Relaxed surfaces of Bi2Sb2S3 (R-3m)

Miller indices refer to the conventional cell with roughly a = 4.1 Å, c = 47.2 Å. A slab's termination, or an adsorbate's site, needn't be the most stable one. Unless it was free, the lattice is the bulk crystal's, which may come from another functional.

A (0001) slab (2 Bi, 3 S and 2 Sb atoms), relaxed in r2SCAN+rVV10 with the first 2 atoms held:
7
Lattice="4.1059 0 0 -2.0529 3.5558 0 0 0 25.101" pbc="T T F"
Bi 0 0 12.229
S 0 2.371 13.627
S 0 0 7.233
Bi 0 2.371 8.602
S 2.053 1.185 10.443
Sb 2.053 1.185 16.25
Sb 0 0 17.847
